Relaxed crystal structures

ZrMoMn (Cmcm), relaxed in r2SCAN:
{"group": "Cmcm", "cell": {"a": 5.335, "b": 9.032, "c": 8.456}, "sites": [["Zr", "8f", 0, 0.3343, 0.0617], ["Mo", "4a", 0, 0, 0], ["Mo", "4c", 0, 0.8348, 0.25], ["Mn", "8g", 0.255, 0.089, 0.25]]}
